Relaxed structures: Fm-3m CaO(100) on C2/m In2Ge2O7(110)

7 cells of CaO(100) on 3 of In2Ge2O7(110), with [001] along [001]; the film is strained by +3.2% and −2.1% in the plane and +0.0% along its normal. The learned potential PET-MAD placed the film on the substrate, for up to three pairs of terminations. DFT then relaxed up to 6 Å on each side of the interface, with the rest of the substrate held and the rest of the film rigid, and the same atoms of each slab alone.

The interface (56 Ca, 24 Ge, 24 In and 140 O atoms), relaxed in r2SCAN+rVV10:
244
Lattice="4.9385 0 0 -2.142 16.4549 0 0 0 53.76" pbc="T T F"
O -0.174 2.613 7.413
O -0.888 8.098 7.413
O -1.602 13.583 7.413
O 2.97 0.142 7.672
O 2.256 5.627 7.672
O 1.542 11.112 7.672
In 1.258 3.894 8.194
In 0.544 9.379 8.194
In -0.17 14.864 8.194
Ge 3.795 1.515 8.394
Ge 3.08 7 8.394
Ge 2.367 12.485 8.394
O 2.626 2.593 9.219
O 1.912 8.078 9.219
O 1.198 13.563 9.219
O -0.031 0.961 9.629
O -0.745 6.446 9.629
O -1.459 11.931 9.629
O 0.613 4.074 10.166
O -0.101 9.559 10.166
O -0.815 15.044 10.166
Ge -0.31 5.358 10.917
Ge -1.024 10.843 10.917
Ge -1.738 16.328 10.917
In 2.067 2.867 11.289
In 1.353 8.352 11.289
In 0.639 13.837 11.289
O 3.224 4.682 11.717
O 2.51 10.167 11.717
O 1.796 15.652 11.717
O 1.342 0.969 11.917
O 0.627 6.454 11.917
O -0.087 11.939 11.917
O 3.503 2.071 12.801
O 0.866 3.906 12.786
O 2.789 7.556 12.801
O 0.152 9.391 12.786
O 2.075 13.041 12.801
O -0.562 14.876 12.786
In 2.796 0.142 13.327
In 2.082 5.627 13.327
In 1.368 11.112 13.327
Ge 4.475 3.225 13.703
Ge 3.761 8.71 13.703
Ge 3.047 14.195 13.703
O 3.503 4.422 14.546
O 2.789 9.907 14.546
O 2.075 15.392 14.546
O 0.327 2.309 14.936
O -0.387 7.794 14.936
O -1.101 13.279 14.936
O 2.09 0.197 15.327
O 1.376 5.682 15.327
O 0.662 11.167 15.327
Ge 1.118 1.394 16.17
Ge 0.404 6.879 16.17
Ge -0.31 12.364 16.17
In 2.796 4.477 16.545
In 2.082 9.962 16.545
In 1.368 15.447 16.545
O 4.726 0.713 17.087
O 2.09 2.547 17.072
O 4.013 6.198 17.087
O 1.376 8.032 17.072
O 3.299 11.683 17.087
O 0.662 13.517 17.072
O 2.294 0.009 18.036
O 1.58 5.494 18.036
O 0.866 10.979 18.036
O 4.217 3.659 18.051
O 3.503 9.144 18.051
O 2.789 14.629 18.051
In 3.511 1.73 18.577
In 2.796 7.215 18.577
In 2.082 12.7 18.577
Ge 0.25 4.813 18.953
Ge -0.464 10.298 18.953
Ge -1.178 15.783 18.953
O -0.007 0.525 19.796
O -0.721 6.01 19.796
O -1.435 11.495 19.796
O 1.041 3.897 20.186
O 0.327 9.382 20.186
O -0.387 14.867 20.186
O 2.804 1.784 20.577
O 2.09 7.269 20.577
O 1.376 12.754 20.577
Ge 1.832 2.982 21.42
Ge 1.118 8.467 21.42
Ge 0.404 13.952 21.42
In 4.224 0.58 21.796
In 3.511 6.065 21.796
In 2.797 11.55 21.796
O 0.502 2.301 22.337
O 2.804 4.135 22.322
O -0.212 7.786 22.337
O 2.09 9.62 22.322
O -0.926 13.271 22.337
O 1.376 15.105 22.322
O -0.68 10.717 23.124
O 0.037 5.256 23.171
O -1.448 16.234 23.235
O 3.009 1.607 23.314
O 2.353 7.043 23.425
O 1.68 12.499 23.406
In 4.284 3.318 23.77
In 3.535 8.853 23.841
In 2.854 14.309 23.861
Ge 0.264 11.79 24.141
Ge 1.673 0.882 24.203
Ge 0.891 6.419 24.164
O -0.05 7.631 25.014
O -0.637 12.989 25.024
O 0.705 2.06 25.068
O 0.308 16.093 25.151
O 0.696 10.514 25.259
O 1.26 5.378 25.523
O 3.648 3.676 25.718
O 3.005 9.159 25.949
O 2.451 14.543 25.944
Ge 2.472 4.699 26.531
Ge 1.743 10.202 26.607
Ge 1.232 15.662 26.555
In -0.692 7.801 27.046
In -1.119 13.173 27.048
In -0.142 2.507 27.058
O 2.304 11.701 27.287
O 4.069 0.585 27.361
O 3.392 5.927 27.36
O 1.617 3.533 27.483
O 0.15 14.737 27.544
O 0.792 9.158 27.645
O 4.249 3.048 29.187
O -0.649 12.573 29.157
O -0.814 7.836 29.294
Ca 4.206 5.446 29.517
Ca -0.64 10.223 29.518
Ca 1.825 12.537 29.505
Ca 1.756 3.123 29.65
Ca 1.747 7.884 29.557
Ca 4.115 0.684 29.656
Ca -0.525 15.004 29.674
O 1.655 0.825 29.818
O 1.624 5.543 29.786
O 1.951 10.231 29.833
O 2.056 14.841 29.803
O 1.707 3.155 32.039
Ca 1.724 5.513 32.002
O 4.176 5.489 31.977
Ca -0.706 7.847 32.001
O 1.761 7.857 31.995
O -0.615 10.199 31.964
Ca 1.835 10.209 32.017
Ca -0.605 12.547 32.042
O 1.857 12.548 32.013
Ca 1.935 14.88 32.039
Ca 1.651 0.794 32.055
O 4.118 0.835 32.056
Ca 4.178 3.143 32.067
O -0.516 14.855 32.056
O 1.643 0.796 34.405
Ca 4.113 0.796 34.405
Ca 1.69 3.147 34.405
O 4.16 3.147 34.405
O 1.737 5.497 34.405
Ca 4.206 5.497 34.405
O -0.686 7.848 34.405
Ca 1.784 7.848 34.405
Ca -0.639 10.199 34.405
O 1.83 10.199 34.405
O -0.592 12.549 34.405
Ca 1.877 12.549 34.405
Ca -0.545 14.9 34.405
O 1.924 14.9 34.405
Ca 1.643 0.796 36.803
O 4.113 0.796 36.803
O 1.69 3.147 36.803
Ca 4.16 3.147 36.803
Ca 1.737 5.497 36.803
O 4.206 5.497 36.803
Ca -0.686 7.848 36.803
O 1.784 7.848 36.803
O -0.639 10.199 36.803
Ca 1.83 10.199 36.803
Ca -0.592 12.549 36.803
O 1.877 12.549 36.803
O -0.545 14.9 36.803
Ca 1.924 14.9 36.803
O 1.643 0.796 39.2
Ca 4.113 0.796 39.2
Ca 1.69 3.147 39.2
O 4.16 3.147 39.2
O 1.737 5.497 39.2
Ca 4.206 5.497 39.2
O -0.686 7.848 39.2
Ca 1.784 7.848 39.2
Ca -0.639 10.199 39.2
O 1.83 10.199 39.2
O -0.592 12.549 39.2
Ca 1.877 12.549 39.2
Ca -0.545 14.9 39.2
O 1.924 14.9 39.2
Ca 1.643 0.796 41.596
O 4.113 0.796 41.596
O 1.69 3.147 41.596
Ca 4.16 3.147 41.596
Ca 1.737 5.497 41.596
O 4.206 5.497 41.596
Ca -0.686 7.848 41.596
O 1.784 7.848 41.596
O -0.639 10.199 41.596
Ca 1.83 10.199 41.596
Ca -0.592 12.549 41.596
O 1.877 12.549 41.596
O -0.545 14.9 41.596
Ca 1.924 14.9 41.596
O 1.64 0.795 43.974
Ca 4.116 0.794 43.983
Ca 1.694 3.145 43.983
O 4.156 3.146 43.974
O 1.734 5.497 43.974
Ca 4.21 5.496 43.983
O -0.689 7.848 43.974
Ca 1.787 7.847 43.983
Ca -0.635 10.197 43.983
O 1.827 10.198 43.974
O -0.595 12.549 43.974
Ca 1.881 12.548 43.983
Ca -0.542 14.899 43.983
O 1.921 14.9 43.974
Ca 1.645 0.793 46.342
O 4.112 0.793 46.312
O 1.689 3.144 46.312
Ca 4.161 3.144 46.342
Ca 1.738 5.495 46.342
O 4.205 5.495 46.312
Ca -0.684 7.845 46.342
O 1.783 7.845 46.312
O -0.64 10.196 46.312
Ca 1.832 10.196 46.342
Ca -0.591 12.547 46.342
O 1.876 12.547 46.312
O -0.546 14.897 46.312
Ca 1.925 14.897 46.342

The strained slab of Fm-3m CaO(100) alone (56 Ca and 56 O atoms), relaxed in r2SCAN+rVV10:
112
Lattice="4.9385 0 0 -2.142 16.4549 0 0 0 30.24" pbc="T T F"
O 1.615 0.827 6.81
Ca 4.085 0.827 6.789
Ca 1.663 3.178 6.789
O 4.131 3.177 6.809
O 1.709 5.528 6.81
Ca 4.179 5.528 6.789
O -0.714 7.879 6.809
Ca 1.756 7.879 6.789
Ca -0.666 10.23 6.789
O 1.802 10.229 6.809
O -0.62 12.58 6.81
Ca 1.85 12.58 6.789
Ca -0.573 14.931 6.789
O 1.896 14.931 6.809
Ca 1.616 0.827 9.143
O 4.085 0.827 9.133
O 1.662 3.178 9.133
Ca 4.132 3.178 9.143
Ca 1.709 5.529 9.143
O 4.178 5.529 9.133
Ca -0.713 7.879 9.143
O 1.756 7.879 9.133
O -0.667 10.23 9.133
Ca 1.803 10.23 9.143
Ca -0.62 12.581 9.143
O 1.849 12.581 9.133
O -0.573 14.931 9.133
Ca 1.896 14.931 9.143
O 1.616 0.828 11.525
Ca 4.085 0.828 11.525
Ca 1.662 3.179 11.525
O 4.132 3.179 11.525
O 1.709 5.529 11.525
Ca 4.178 5.529 11.525
O -0.713 7.88 11.525
Ca 1.756 7.88 11.525
Ca -0.667 10.231 11.525
O 1.803 10.231 11.525
O -0.62 12.581 11.525
Ca 1.849 12.581 11.525
Ca -0.573 14.932 11.525
O 1.896 14.932 11.525
Ca 1.616 0.828 13.922
O 4.085 0.828 13.922
O 1.662 3.179 13.922
Ca 4.132 3.179 13.922
Ca 1.709 5.529 13.922
O 4.178 5.529 13.922
Ca -0.713 7.88 13.922
O 1.756 7.88 13.922
O -0.667 10.231 13.922
Ca 1.803 10.231 13.922
Ca -0.62 12.581 13.922
O 1.849 12.581 13.922
O -0.573 14.932 13.922
Ca 1.896 14.932 13.922
O 1.616 0.828 16.319
Ca 4.085 0.828 16.319
Ca 1.662 3.179 16.319
O 4.132 3.179 16.319
O 1.709 5.529 16.319
Ca 4.178 5.529 16.319
O -0.713 7.88 16.319
Ca 1.756 7.88 16.319
Ca -0.667 10.231 16.319
O 1.803 10.231 16.319
O -0.62 12.581 16.319
Ca 1.849 12.581 16.319
Ca -0.573 14.932 16.319
O 1.896 14.932 16.319
Ca 1.616 0.828 18.716
O 4.085 0.828 18.716
O 1.662 3.179 18.716
Ca 4.132 3.179 18.716
Ca 1.709 5.529 18.716
O 4.178 5.529 18.716
Ca -0.713 7.88 18.716
O 1.756 7.88 18.716
O -0.667 10.231 18.716
Ca 1.803 10.231 18.716
Ca -0.62 12.581 18.716
O 1.849 12.581 18.716
O -0.573 14.932 18.716
Ca 1.896 14.932 18.716
O 1.612 0.827 21.093
Ca 4.088 0.826 21.102
Ca 1.666 3.177 21.102
O 4.128 3.178 21.093
O 1.706 5.529 21.093
Ca 4.182 5.528 21.102
O -0.717 7.879 21.093
Ca 1.759 7.878 21.102
Ca -0.663 10.229 21.102
O 1.8 10.23 21.093
O -0.623 12.581 21.093
Ca 1.853 12.58 21.102
Ca -0.57 14.931 21.102
O 1.893 14.931 21.093
O 4.084 0.825 23.431
O 1.661 3.176 23.431
O 4.177 5.526 23.431
O 1.755 7.877 23.431
O -0.668 10.228 23.431
O 1.848 12.579 23.431
O -0.574 14.929 23.431
Ca 1.617 0.825 23.461
Ca 4.133 3.176 23.461
Ca 1.71 5.527 23.461
Ca -0.712 7.877 23.461
Ca 1.804 10.228 23.461
Ca -0.619 12.579 23.461
Ca 1.897 14.929 23.461
